Relaxed structures from a DFT study of Y on Pd's site in free-standing monolayer PdSe2 (pentagonal)

They can include metastable forms and reference structures, such as a clean host or a free molecule. Learned potentials proposed many of the starting structures, and made any amorphous part.

A slab (Pd23Se48Y, charge -1), relaxed in HSE06:
72
Lattice="17.0428 11.6918 0 -17.0428 11.6918 0 0 0 17" pbc="T T F"
Se -12.532 13.103 6.84
Se 2.787 4.18 6.875
Se 4.367 7.207 6.871
Se 10.135 7.227 6.923
Se 8.518 10.162 6.863
Se 10.126 13.107 6.91
Se -8.494 15.984 6.938
Se 2.77 10.143 7.006
Se 4.392 13.114 6.965
Se 8.513 16.044 6.962
Se -6.914 7.255 7.064
Se -8.507 10.173 7.062
Se -6.888 13.069 7.054
Se -2.812 16.003 7.123
Se 2.792 16.068 7.13
Se -2.732 4.304 7.222
Se -2.798 10.127 7.221
Se 14.256 10.175 7.159
Se -1.221 13.063 7.175
Se -1.213 18.951 7.178
Se 4.353 19.028 7.182
Se -1.168 7.16 7.354
Se -14.271 10.392 7.527
Se -1.109 1.38 7.606
Pd 5.062 3.619 7.617
Pd 7.892 6.538 7.601
Pd 5.023 9.449 7.598
Pd 7.894 12.393 7.607
Pd 10.724 9.469 7.653
Pd 5.036 15.337 7.73
Pd 10.724 15.323 7.716
Pd 2.222 6.446 7.758
Pd -9.155 6.57 7.753
Pd -6.297 9.468 7.837
Pd -9.123 12.414 7.769
Pd 2.22 12.387 7.8
Pd -6.292 15.316 7.752
Pd -3.464 18.242 7.809
Pd -3.44 6.52 7.949
Pd -12.015 9.542 7.913
Pd -3.446 12.377 7.891
Pd 13.577 12.394 7.87
Pd -0.611 15.308 7.901
Pd -0.583 9.432 7.962
Pd 2.185 18.282 7.97
Pd -0.645 21.154 8.082
Y 1.925 1.713 8.152
Se 5.651 5.864 8.332
Se 7.249 8.763 8.302
Se 5.683 11.68 8.342
Pd -0.678 3.637 8.415
Se 11.319 11.703 8.401
Se 7.27 14.613 8.385
Se -9.763 14.664 8.434
Se -5.712 5.833 8.533
Se 1.672 8.707 8.549
Se -9.771 8.797 8.519
Se -11.377 11.808 8.47
Se -5.713 17.562 8.459
Se 5.679 17.556 8.499
Se -4.143 20.469 8.504
Se -4.141 2.936 8.555
Se -4.101 8.754 8.645
Se -5.685 11.702 8.576
Se 0.046 11.683 8.635
Se -4.095 14.627 8.565
Se 1.621 14.614 8.594
Se -0.03 17.543 8.669
Se 1.579 20.49 8.828
Se 0.151 5.828 8.902
Se 16.853 11.584 9.193
Se 1.025 3.202 10.16

A slab (Pd23Se48Y, charge -2, net moment 1 μB), relaxed in r2SCAN+rVV10:
72
Lattice="16.9274 11.692 0 -16.9274 11.692 0 0 0 18" pbc="T T F"
Se -2.759 4.334 7.298
Se -6.906 7.259 7.323
Se -2.836 10.182 7.302
Se 2.815 10.15 7.349
Se -1.149 1.442 7.39
Se -1.174 7.232 7.383
Se 4.396 7.21 7.438
Se -8.548 10.186 7.401
Se -6.948 13.116 7.441
Se -1.229 13.11 7.368
Se 4.431 13.085 7.387
Se 8.455 16.003 7.373
Se 10.084 7.257 7.55
Se 8.518 10.156 7.493
Se 10.132 13.051 7.467
Se -8.51 16.011 7.531
Se 2.799 15.995 7.469
Se -2.8 16.065 7.517
Se 4.331 18.939 7.596
Se 2.708 4.26 7.705
Se -12.84 13.13 7.791
Se -1.141 18.981 7.778
Se -14.31 10.059 7.86
Pd -3.421 6.56 8.047
Se 14.375 10.192 7.954
Pd -9.094 6.543 8.137
Pd -6.298 9.483 8.085
Pd -0.63 9.487 8.097
Pd 5.022 9.458 8.145
Pd -3.451 12.397 8.097
Pd 2.213 12.373 8.127
Pd 10.691 15.321 8.102
Pd 2.187 6.565 8.225
Pd -9.167 12.399 8.207
Pd 7.888 12.387 8.192
Pd -6.278 15.319 8.233
Pd 5.034 15.295 8.175
Pd 7.843 6.555 8.261
Pd -11.973 9.463 8.334
Pd 10.728 9.483 8.308
Pd -0.61 15.289 8.256
Pd 4.957 3.639 8.359
Pd -0.67 3.688 8.368
Pd 13.602 12.419 8.37
Pd -3.404 18.251 8.37
Pd 2.194 18.153 8.457
Se -5.631 5.867 8.795
Se -4.064 8.784 8.794
Y -15.788 12.465 8.805
Se -3.996 3.016 8.859
Se -9.713 8.769 8.923
Se 1.576 8.81 8.892
Se -5.665 11.69 8.863
Se -0.016 11.697 8.862
Se 5.649 11.692 8.894
Se -4.053 14.598 8.933
Se 7.264 14.618 8.908
Se -0.028 5.912 9.045
Se 5.608 5.876 8.999
Se 7.219 8.784 8.967
Se -11.381 11.708 9.037
Se 11.365 11.727 9.045
Se -9.741 14.605 9.034
Se 1.617 14.563 8.958
Se -5.644 17.526 9.038
Se 5.661 17.508 8.969
Pd -0.538 21.024 9.016
Se -0.015 17.437 9.203
Se -4.044 20.459 9.184
Se 1.716 20.286 9.505
Se 1.168 3.229 9.974
Se -0.065 22.751 10.702

A slab (Pd23Se48Y, charge -2, net moment 1 μB), relaxed in r2SCAN+rVV10:
72
Lattice="16.9274 11.692 0 -16.9274 11.692 0 0 0 18" pbc="T T F"
Se 4.312 7.213 7.297
Se 10.066 7.223 7.335
Se 8.454 10.172 7.281
Se -12.487 13.081 7.299
Se -8.45 15.975 7.326
Se 2.694 4.173 7.356
Se 10.068 13.108 7.362
Se 8.447 16.048 7.432
Se -6.858 7.252 7.524
Se -8.465 10.169 7.511
Se 2.72 10.163 7.498
Se -6.835 13.062 7.482
Se 4.348 13.126 7.468
Se 14.217 10.152 7.608
Se -2.773 15.995 7.622
Se -2.672 4.318 7.687
Se -2.768 10.136 7.719
Se -1.182 13.065 7.711
Se 2.742 16.072 7.678
Se -1.164 18.942 7.723
Se 4.298 19.032 7.726
Se -1.116 7.181 7.831
Se -0.964 1.405 8.009
Pd 7.82 6.521 8.01
Pd 4.987 3.608 8.071
Pd 4.978 9.445 8.058
Pd 10.652 9.466 8.084
Se -14.214 10.398 8.117
Pd 7.837 12.401 8.078
Pd -9.096 6.57 8.242
Pd -9.07 12.417 8.211
Pd -6.258 15.309 8.192
Pd 10.667 15.322 8.183
Pd 2.196 6.453 8.257
Pd -6.256 9.466 8.308
Pd 13.545 12.39 8.322
Pd 4.997 15.338 8.256
Pd -3.437 18.227 8.298
Pd -3.383 6.525 8.421
Pd -11.945 9.542 8.445
Pd -3.419 12.377 8.402
Pd 2.201 12.391 8.359
Pd -0.568 9.44 8.502
Pd -0.598 15.298 8.479
Pd 2.156 18.278 8.574
Pd -0.625 21.135 8.641
Y 1.89 1.706 8.709
Se 7.207 8.745 8.74
Se 5.583 5.853 8.778
Se 5.635 11.66 8.849
Se 11.261 11.689 8.85
Pd -0.653 3.651 8.912
Se 7.236 14.608 8.896
Se -9.712 14.667 8.869
Se -5.697 17.554 8.916
Se -4.075 2.939 9.034
Se -5.648 5.82 9.012
Se -9.695 8.799 9.026
Se -11.31 11.815 8.963
Se 5.642 17.547 9.044
Se -4.104 20.462 8.963
Se -4.069 8.747 9.149
Se 1.689 8.702 9.095
Se -5.668 11.698 9.062
Se -4.081 14.626 9.074
Se 0.039 11.679 9.23
Se 1.631 14.609 9.205
Se -0.05 17.524 9.298
Se 0.165 5.828 9.461
Se 1.574 20.477 9.477
Se 16.684 11.596 9.731
Se 1.037 3.262 10.719

A slab (Pd23Se48Y, charge -2, net moment 1 μB), relaxed in r2SCAN+rVV10:
72
Lattice="16.9274 11.692 0 -16.9274 11.692 0 0 0 18" pbc="T T F"
Se -12.748 13.514 7.201
Se 2.584 4.437 8.276
Se -13.899 10.082 8.346
Se 4.348 7.322 8.353
Se -8.507 15.971 8.436
Se 10.032 7.261 8.524
Se -1.224 18.955 8.52
Se 2.749 10.219 8.631
Se -2.841 15.988 8.579
Pd 4.844 3.697 8.668
Se 8.455 10.196 8.669
Se 14.155 10.24 8.682
Se -6.995 13.023 8.697
Se -1.264 13.074 8.723
Se 4.438 13.098 8.709
Se 2.867 15.997 8.672
Se 4.536 18.907 8.74
Se -1.12 1.435 8.948
Se -1.228 7.233 8.945
Se -2.867 10.132 8.875
Se 10.079 13.117 8.859
Se -2.759 4.333 8.987
Se -8.53 10.069 8.984
Se 8.481 16.021 8.987
Se -6.881 7.222 9.074
Pd 7.788 6.513 9.175
Pd 2.208 6.617 9.268
Pd 4.986 9.476 9.284
Pd -6.339 15.294 9.321
Pd -3.442 18.231 9.277
Pd 2.256 18.244 9.327
Pd -0.55 21.174 9.309
Pd 10.67 9.459 9.377
Pd -9.22 12.361 9.443
Pd 2.202 12.433 9.439
Pd -0.629 15.332 9.378
Pd -3.486 12.397 9.497
Pd 7.847 12.379 9.545
Y -13.849 12.712 9.459
Pd 5.037 15.295 9.548
Pd -11.864 9.438 9.56
Pd -0.619 9.494 9.586
Pd 13.554 12.395 9.607
Pd -6.282 9.468 9.735
Se -10.014 14.6 9.72
Pd 10.699 15.3 9.72
Pd -0.552 3.64 9.761
Se 5.517 5.796 9.761
Pd -9.098 6.529 9.795
Pd -3.416 6.548 9.766
Se 1.711 20.531 9.927
Se 7.167 8.693 10.022
Se -5.682 17.536 10.006
Se 0.01 17.588 10.032
Se -4.111 14.654 10.114
Se -4.029 20.44 10.076
Se 1.645 8.818 10.213
Se -16.711 11.619 10.2
Se 5.61 11.649 10.199
Se 0.003 11.738 10.245
Se 1.581 14.664 10.18
Se 11.314 11.636 10.263
Se -5.714 11.758 10.288
Se -3.999 2.899 10.445
Se 0.163 5.867 10.357
Se 7.212 14.567 10.391
Se 5.571 17.514 10.385
Se -5.616 5.817 10.541
Se -4.043 8.801 10.469
Se -11.388 11.689 10.497
Se -9.746 8.757 10.557
Se 1.602 3.035 10.799

A slab (Pd23Se48Y, charge -2, net moment 3 μB), relaxed in r2SCAN+rVV10:
72
Lattice="16.9274 11.692 0 -16.9274 11.692 0 0 0 18" pbc="T T F"
Se -8.502 10.164 7.53
Se -12.64 13.129 7.499
Se -6.878 13.095 7.505
Se -8.485 16.01 7.508
Se -6.879 7.241 7.579
Se 4.325 7.185 7.613
Se 10.051 7.254 7.569
Se -2.818 10.159 7.586
Se 2.774 10.152 7.592
Se 8.473 10.17 7.571
Se -1.197 13.091 7.58
Se 4.395 13.101 7.594
Se 10.096 13.09 7.585
Se -2.791 16.025 7.595
Se 8.456 16.012 7.597
Se -2.726 4.34 7.666
Se -1.171 7.225 7.719
Se 2.779 16.032 7.69
Se -1.03 1.518 7.774
Se 14.279 10.182 7.816
Se -1.14 18.954 7.769
Se 4.314 18.97 7.78
Se 2.622 4.16 7.908
Se -14.266 10.244 8.092
Pd 7.818 6.527 8.292
Pd -9.106 6.554 8.339
Pd 4.997 9.44 8.301
Pd -6.278 9.479 8.3
Pd 10.696 9.478 8.321
Pd -9.103 12.409 8.25
Pd -3.426 12.396 8.304
Pd 7.863 12.398 8.329
Pd -6.266 15.319 8.271
Pd 10.686 15.321 8.337
Pd 4.955 3.611 8.362
Pd -3.421 6.553 8.382
Pd -0.62 9.482 8.4
Pd 2.198 12.388 8.374
Pd -0.611 15.297 8.416
Pd 5.013 15.318 8.38
Pd -3.409 18.236 8.363
Pd 2.141 6.519 8.487
Pd -11.965 9.499 8.471
Pd 13.623 12.411 8.47
Pd 2.162 18.217 8.61
Y 1.589 1.292 8.727
Pd -0.664 3.719 8.811
Pd -0.598 21.08 8.846
Se 7.216 8.756 9.038
Se -5.66 11.714 9.021
Se 5.636 11.67 9.05
Se -11.347 11.771 9.006
Se -9.712 14.625 9.007
Se -5.646 17.537 9.048
Se -4.019 2.969 9.125
Se 5.594 5.835 9.097
Se -5.645 5.857 9.089
Se -9.708 8.804 9.071
Se -4.068 8.795 9.09
Se -0.02 11.709 9.135
Se 11.36 11.706 9.063
Se -4.057 14.625 9.056
Se 7.241 14.616 9.095
Se -4.05 20.453 9.131
Se 1.598 8.791 9.164
Se 1.601 14.594 9.184
Se 5.634 17.536 9.162
Se -0.059 17.484 9.306
Se -0.044 5.96 9.431
Se 1.618 20.382 9.572
Se -0.249 23.11 10.141
Se 1.134 3.269 10.501

A slab (Pd23Se48Y, charge +1), relaxed in HSE06:
72
Lattice="17.0428 11.6918 0 -17.0428 11.6918 0 0 0 17" pbc="T T F"
Se -12.501 13.143 7.194
Se -8.518 10.168 7.378
Se -6.914 13.089 7.402
Se -1.247 13.09 7.449
Se 4.43 13.087 7.431
Se -8.521 16.036 7.402
Se -6.909 7.23 7.464
Se 4.376 7.197 7.529
Se 10.102 7.247 7.471
Se -14.295 10.176 7.529
Se -2.836 10.154 7.488
Se 2.829 10.154 7.452
Se 8.512 10.157 7.46
Se 10.134 13.105 7.491
Se -2.842 16.026 7.451
Se 2.825 16.013 7.459
Se 8.538 16.006 7.474
Se 4.41 18.921 7.451
Se -1.227 18.968 7.543
Se -1.249 7.218 7.623
Se 14.211 10.165 7.637
Se 2.687 4.194 7.849
Se -2.731 4.279 7.807
Y -15.241 12.853 7.998
Se -1.101 1.418 8.083
Pd -12.013 9.48 8.11
Pd -9.143 12.402 8.106
Pd 5.047 3.616 8.205
Pd -9.148 6.554 8.164
Pd 7.881 6.553 8.203
Pd -6.314 9.477 8.175
Pd 5.048 9.455 8.189
Pd 10.728 9.471 8.221
Pd -3.468 12.398 8.184
Pd 2.214 12.394 8.186
Pd 7.901 12.393 8.189
Pd -6.308 15.322 8.153
Pd -0.628 15.321 8.201
Pd 5.054 15.317 8.178
Pd -3.466 18.247 8.226
Pd 2.208 18.232 8.247
Pd -3.471 6.544 8.347
Pd -0.623 9.482 8.259
Pd 10.743 15.329 8.275
Pd 2.169 6.564 8.359
Pd 13.588 12.391 8.39
Pd -0.642 21.144 8.462
Pd -0.577 3.703 8.814
Se -9.796 8.802 8.836
Se -11.402 11.734 8.758
Se 7.27 8.785 8.945
Se -5.7 11.716 8.904
Se -0.01 11.728 8.944
Se 5.673 11.696 8.896
Se -9.749 14.635 8.854
Se -4.093 14.632 8.906
Se 1.597 14.623 8.932
Se 7.271 14.624 8.927
Se -5.694 17.54 8.926
Se 5.68 17.552 8.909
Se 5.663 5.841 8.988
Se -5.725 5.882 9.017
Se -4.109 8.8 8.964
Se 1.62 8.83 9
Se 11.343 11.703 8.971
Se -0.007 17.537 8.986
Se -4.128 20.447 9.021
Se 1.622 20.448 9.059
Se -4.136 2.919 9.151
Se -0.042 6.021 9.268
Se -0.109 23.253 9.603
Se 1.677 3.249 9.806

A slab (Pd23Se48Y, net moment 1 μB), relaxed in HSE06:
72
Lattice="17.0428 11.6918 0 -17.0428 11.6918 0 0 0 17" pbc="T T F"
Se -6.926 7.221 7.239
Se -8.548 10.151 7.174
Se -2.847 10.158 7.232
Se -12.721 13.14 7.21
Se -6.958 13.089 7.214
Se -1.246 13.08 7.233
Se -1.238 7.24 7.326
Se 10.115 7.246 7.329
Se -14.321 9.989 7.258
Se 2.851 10.143 7.297
Se 8.543 10.148 7.344
Se 4.455 13.057 7.297
Se 10.161 13.066 7.346
Se -8.543 16.02 7.267
Se -2.829 16.02 7.263
Se 2.847 15.955 7.279
Se 8.537 15.982 7.296
Se 4.42 18.859 7.286
Se -2.783 4.314 7.375
Se 4.406 7.21 7.376
Se -1.193 18.951 7.397
Se -1.144 1.458 7.49
Se 2.718 4.272 7.59
Se 14.318 10.154 7.551
Pd -12.025 9.43 7.914
Pd -6.328 9.47 7.943
Pd -9.192 12.382 7.906
Pd -3.477 12.391 7.948
Pd -9.144 6.533 7.983
Pd -3.467 6.555 8.033
Pd -0.636 9.488 8.014
Pd 2.222 12.375 8.016
Y -15.557 12.48 8.002
Pd -6.319 15.311 7.976
Pd -0.623 15.294 8.012
Pd 5.074 15.283 8.031
Pd 10.76 15.313 8.05
Pd 5.018 3.621 8.071
Pd 7.893 6.542 8.064
Pd 5.066 9.451 8.061
Pd 10.767 9.464 8.084
Pd 7.927 12.378 8.067
Pd -3.442 18.232 8.056
Pd 2.222 18.159 8.091
Pd 2.185 6.581 8.16
Pd 13.649 12.391 8.173
Pd -0.618 3.715 8.307
Pd -0.585 21.078 8.439
Se -11.445 11.692 8.592
Se -5.692 5.87 8.75
Se -9.8 8.785 8.65
Se -4.111 8.798 8.707
Se -5.707 11.702 8.672
Se -0.019 11.717 8.732
Se -9.785 14.597 8.697
Se -4.095 14.615 8.696
Se -4.069 2.953 8.829
Se 5.676 5.838 8.832
Se 1.584 8.831 8.805
Se 7.286 8.771 8.814
Se 5.696 11.685 8.778
Se 11.414 11.697 8.826
Se 1.598 14.593 8.755
Se 7.296 14.613 8.782
Se -5.673 17.521 8.754
Se 0.002 17.49 8.826
Se 5.698 17.519 8.758
Se -0.058 5.982 8.944
Se -4.089 20.432 8.871
Se 1.691 20.362 8.939
Se 1.565 3.212 9.386
Se -0.131 23.036 9.826

A slab (Pd23Se48Y, net moment 1 μB), relaxed in HSE06:
72
Lattice="17.0428 11.6918 0 -17.0428 11.6918 0 0 0 17" pbc="T T F"
Se -14.287 9.813 7.158
Se -12.406 13.196 7.501
Se -8.531 10.145 7.844
Se 4.482 18.759 7.75
Se 2.81 4.345 7.902
Se -6.882 13.137 7.882
Se -6.939 7.221 8.017
Se -1.26 7.236 8.049
Se 4.447 7.257 8.003
Se -2.842 10.157 7.994
Se 2.838 10.166 8.039
Se -1.225 13.104 8.024
Se 4.448 13.06 8.046
Se -8.503 16.045 7.979
Se -2.834 16.018 8.01
Se 2.822 15.958 7.99
Se -1.23 18.959 7.988
Se 10.139 7.261 8.072
Se 8.527 10.168 8.107
Se 10.128 13.081 8.133
Se 8.532 15.987 8.078
Se -2.826 4.293 8.16
Se 14.177 10.165 8.161
Se -1.209 1.352 8.268
Pd -12.05 9.376 8.265
Pd 5.075 3.672 8.556
Pd -9.156 12.417 8.593
Pd 2.256 18.218 8.624
Pd -9.175 6.541 8.717
Pd 2.223 6.56 8.715
Pd -6.333 9.468 8.679
Pd -3.456 12.395 8.711
Pd -6.282 15.334 8.717
Pd -3.472 6.55 8.809
Pd 7.912 6.563 8.764
Pd -0.628 9.473 8.762
Pd 5.057 9.474 8.788
Pd 2.218 12.393 8.78
Pd 7.897 12.394 8.84
Pd -0.614 15.339 8.762
Pd 5.051 15.3 8.757
Pd -3.444 18.244 8.778
Pd -0.616 21.176 8.794
Pd -0.601 3.618 8.871
Pd 10.741 9.474 8.86
Y -14.427 11.927 8.923
Pd 13.572 12.393 8.919
Pd 10.742 15.317 8.855
Se 1.739 20.585 9.123
Se -11.617 11.635 9.159
Se -9.888 8.807 9.251
Se 1.681 2.93 9.432
Se -5.706 11.723 9.366
Se -9.796 14.667 9.398
Se 0.047 17.591 9.444
Se 5.646 17.559 9.422
Se 5.678 5.836 9.452
Se -5.701 5.88 9.54
Se 0.022 5.87 9.502
Se -4.115 8.803 9.467
Se 1.595 8.778 9.501
Se 7.267 8.773 9.548
Se -0.007 11.705 9.5
Se -4.078 14.621 9.468
Se 1.594 14.629 9.516
Se 7.259 14.629 9.546
Se -5.66 17.546 9.519
Se -4.091 2.94 9.638
Se 5.67 11.698 9.551
Se 11.346 11.703 9.626
Se -4.092 20.441 9.6
Se 16.925 11.636 9.842

A slab (Pd23Se48Y, charge -1), relaxed in HSE06:
72
Lattice="17.0428 11.6918 0 -17.0428 11.6918 0 0 0 17" pbc="T T F"
Se 4.374 7.198 6.837
Se 2.791 4.164 6.868
Se 10.141 7.223 6.935
Se 2.777 10.142 6.949
Se 8.529 10.157 6.856
Se -12.532 13.09 6.867
Se 4.397 13.119 6.932
Se 10.135 13.101 6.913
Se -8.495 15.98 6.943
Se -6.916 7.25 7.05
Se -6.892 13.067 7.048
Se 8.516 16.041 6.955
Se -8.513 10.17 7.066
Se -1.222 13.069 7.137
Se -2.812 16.009 7.128
Se 2.795 16.074 7.128
Se -2.73 4.291 7.21
Se -2.801 10.127 7.169
Se 14.259 10.168 7.204
Se -1.211 18.953 7.219
Se 4.353 19.029 7.21
Se -1.169 7.153 7.303
Se -1.106 1.371 7.638
Pd 5.064 3.613 7.623
Pd 7.893 6.535 7.598
Pd 5.025 9.445 7.559
Se -14.271 10.387 7.581
Pd 7.898 12.389 7.593
Pd 2.226 6.441 7.72
Pd 10.726 9.465 7.67
Pd 5.039 15.336 7.721
Pd 10.727 15.321 7.713
Pd -9.153 6.565 7.753
Pd -6.295 9.465 7.817
Pd -9.122 12.411 7.779
Pd 2.223 12.383 7.754
Pd -6.291 15.311 7.753
Pd -3.464 18.239 7.837
Pd -3.436 6.515 7.913
Pd -0.583 9.429 7.899
Pd -12.011 9.538 7.949
Pd -3.443 12.374 7.858
Pd 13.579 12.389 7.897
Pd -0.609 15.304 7.892
Pd 2.187 18.278 7.998
Pd -0.644 21.151 8.133
Y 1.926 1.713 8.172
Se 5.648 5.865 8.317
Se 7.244 8.762 8.286
Se 5.68 11.675 8.307
Pd -0.677 3.638 8.415
Se 11.317 11.702 8.417
Se 7.272 14.606 8.373
Se -9.761 14.662 8.445
Se -5.706 5.835 8.517
Se 1.673 8.708 8.489
Se -9.763 8.79 8.531
Se -11.369 11.805 8.5
Se 5.685 17.548 8.509
Se -5.715 17.554 8.473
Se -4.149 20.463 8.541
Se -4.139 2.939 8.558
Se -4.091 8.753 8.602
Se -5.677 11.695 8.556
Se 0.047 11.676 8.58
Se -4.092 14.617 8.557
Se 1.624 14.601 8.572
Se -0.026 17.528 8.693
Se 0.151 5.837 8.863
Se 1.58 20.479 8.876
Se 16.856 11.587 9.238
Se 1.029 3.225 10.163

A slab (Pd23Se48Y, charge +1), relaxed in rev-vdW-DF2:
72
Lattice="17.0348 11.7633 0 -17.0348 11.7633 0 0 0 18" pbc="T T F"
Se -14.302 9.924 7.634
Se -12.501 13.321 7.874
Se 4.469 18.896 8.168
Se -8.475 10.251 8.305
Se 2.792 4.365 8.403
Se -6.879 7.27 8.443
Se 2.795 16.062 8.436
Se 4.441 7.299 8.463
Se 10.121 7.301 8.535
Se -2.847 10.233 8.528
Se 2.821 10.233 8.508
Se 8.512 10.226 8.546
Se 4.44 13.147 8.489
Se -6.905 13.179 8.493
Se 10.131 13.162 8.549
Se -8.495 16.137 8.452
Se -2.847 16.115 8.512
Se 8.531 16.098 8.483
Se -1.229 19.081 8.473
Se -2.82 4.327 8.634
Se -1.244 7.284 8.558
Se 14.169 10.23 8.612
Se -1.239 13.184 8.554
Se -1.192 1.37 8.727
Pd -12.044 9.466 8.671
Pd 5.06 3.667 9.043
Pd -9.145 6.6 9.13
Pd -9.158 12.477 9.104
Pd 2.257 18.339 9.113
Pd 2.221 6.592 9.238
Pd -6.314 9.522 9.219
Pd 5.044 15.404 9.207
Pd -3.466 6.583 9.335
Pd 7.887 6.585 9.27
Pd -0.626 9.531 9.309
Pd 5.051 9.527 9.275
Pd 10.732 9.528 9.338
Pd -3.472 12.475 9.297
Pd 2.213 12.472 9.286
Pd 7.891 12.47 9.294
Pd -6.298 15.414 9.276
Pd -0.618 15.434 9.294
Pd 10.736 15.409 9.314
Pd -3.448 18.355 9.292
Pd -0.608 21.31 9.293
Pd -0.598 3.635 9.393
Se -11.515 11.745 9.447
Pd 13.568 12.466 9.394
Y -14.412 11.982 9.482
Se -9.883 8.871 9.705
Se 1.756 20.718 9.658
Se -9.783 14.704 9.901
Se 5.658 17.679 9.877
Se 1.688 2.907 9.988
Se 5.64 5.855 9.983
Se -5.707 11.753 10.035
Se 7.26 14.723 10.018
Se 0.051 17.699 9.986
Se -5.714 5.899 10.061
Se 0.021 5.894 10.079
Se -4.102 8.834 10.053
Se 1.611 8.825 10.052
Se 7.267 8.815 10.068
Se -0.005 11.77 10.081
Se 5.662 11.768 10.055
Se 11.328 11.769 10.119
Se -4.074 14.718 10.062
Se 1.608 14.72 10.055
Se -5.675 17.647 10.055
Se -4.085 20.57 10.125
Se -4.094 2.943 10.153
Se 16.923 11.708 10.366

A slab (Pd23Se48Y, net moment 1 μB), relaxed in rev-vdW-DF2:
72
Lattice="17.0348 11.7633 0 -17.0348 11.7633 0 0 0 18" pbc="T T F"
Se -12.512 13.2 7.413
Se 4.371 7.245 7.642
Se 8.509 10.225 7.621
Se 4.415 13.19 7.646
Se -8.507 16.11 7.615
Se -6.897 7.29 7.718
Se 10.118 7.285 7.658
Se -8.511 10.238 7.666
Se 2.795 10.221 7.665
Se -6.89 13.163 7.683
Se 10.136 13.191 7.655
Se 8.523 16.127 7.673
Se -2.818 10.21 7.807
Se 14.242 10.236 7.85
Se -1.224 13.165 7.777
Se -2.824 16.118 7.753
Se 2.797 16.152 7.758
Se -1.201 19.08 7.835
Se 4.37 19.108 7.764
Se 2.702 4.197 7.852
Se -1.2 7.238 7.929
Se -2.71 4.311 7.985
Se -14.298 10.395 8.02
Se -1.063 1.411 8.315
Pd 5.032 3.627 8.369
Pd -9.146 6.603 8.438
Pd 7.878 6.578 8.383
Pd 5.034 9.504 8.369
Pd 10.727 9.527 8.425
Pd -9.133 12.483 8.411
Pd 7.899 12.466 8.387
Pd -6.297 15.41 8.442
Pd 5.044 15.423 8.435
Pd 2.194 6.538 8.535
Pd -6.301 9.528 8.491
Pd -12.016 9.577 8.49
Pd -3.454 12.462 8.531
Pd 2.22 12.466 8.476
Pd 10.736 15.416 8.483
Pd -3.458 18.355 8.513
Y 1.88 1.456 8.624
Pd -3.446 6.565 8.636
Pd -0.598 9.513 8.589
Pd 13.594 12.464 8.612
Pd -0.614 15.408 8.555
Pd 2.194 18.377 8.613
Pd -0.636 21.276 8.779
Pd -0.601 3.68 9.117
Se 7.257 8.813 9.141
Se 5.67 11.749 9.13
Se -11.405 11.85 9.102
Se -9.761 14.728 9.143
Se 5.639 5.865 9.161
Se -9.781 8.85 9.183
Se 11.334 11.765 9.198
Se 7.273 14.701 9.174
Se -5.705 17.65 9.217
Se 5.67 17.66 9.21
Se -5.716 5.883 9.295
Se -4.096 8.819 9.319
Se 1.663 8.813 9.276
Se -5.696 11.772 9.261
Se 0.019 11.766 9.311
Se -4.087 14.711 9.263
Se 1.622 14.699 9.291
Se -4.121 20.579 9.28
Se -4.126 2.932 9.376
Se -0.022 17.64 9.373
Se 1.612 20.596 9.488
Se 0.05 5.973 9.59
Se -0.169 23.391 9.949
Se 1.37 3.24 10.587

A slab (Pd23Se48Y, charge -1), relaxed in rev-vdW-DF2:
72
Lattice="17.0348 11.7633 0 -17.0348 11.7633 0 0 0 18" pbc="T T F"
Se -1.208 1.495 7.383
Se -2.807 4.373 7.431
Se -6.94 7.299 7.42
Se -8.573 10.248 7.434
Se -1.2 7.313 7.529
Se -14.362 10.031 7.548
Se -2.84 10.263 7.471
Se 8.513 16.077 7.524
Se 4.395 18.981 7.541
Se 4.457 13.122 7.641
Se -6.978 13.215 7.555
Se -1.228 13.201 7.573
Se 2.832 16.037 7.588
Se 2.849 10.193 7.67
Se 10.175 13.123 7.66
Se -12.866 13.222 7.704
Se -8.562 16.137 7.701
Se -2.807 16.173 7.667
Se 4.401 7.245 7.8
Se 10.122 7.311 7.778
Se 8.558 10.207 7.76
Se -1.154 19.126 7.876
Se 2.68 4.282 7.982
Se 14.452 10.269 8.029
Pd -9.144 6.577 8.228
Pd -3.457 6.612 8.189
Pd -12.036 9.486 8.212
Pd -6.337 9.542 8.193
Pd -0.644 9.556 8.322
Pd -9.222 12.462 8.258
Pd -3.474 12.484 8.272
Pd 10.758 15.412 8.272
Pd -0.67 3.714 8.425
Pd 2.219 12.438 8.402
Pd 7.936 12.457 8.448
Pd -6.319 15.42 8.399
Pd -0.606 15.405 8.43
Pd 5.075 15.368 8.353
Pd 4.971 3.628 8.542
Pd 7.884 6.586 8.537
Pd 5.063 9.503 8.493
Pd 10.801 9.545 8.528
Y -15.824 12.387 8.496
Pd 13.687 12.509 8.471
Pd 2.236 18.259 8.463
Pd -3.415 18.376 8.525
Pd 2.155 6.601 8.556
Se -5.675 5.91 8.95
Se -4.021 3.034 9.032
Se -9.799 8.825 8.954
Se -4.108 8.842 8.959
Se -11.475 11.728 8.989
Se -5.711 11.759 9.007
Pd -0.484 21.232 9.006
Se -0.038 11.779 9.123
Se -4.083 14.696 9.108
Se 7.314 14.72 9.129
Se 5.696 17.627 9.06
Se -0.132 5.958 9.222
Se 1.544 8.863 9.208
Se 5.698 11.758 9.204
Se 11.466 11.806 9.239
Se -9.811 14.649 9.153
Se 1.626 14.672 9.165
Se -5.653 17.628 9.239
Se 5.658 5.852 9.318
Se 7.284 8.826 9.297
Se 0.036 17.592 9.31
Se 1.806 20.477 9.379
Se -4.037 20.598 9.352
Se 1.388 3.152 9.711
Se 0.16 23.022 10.617
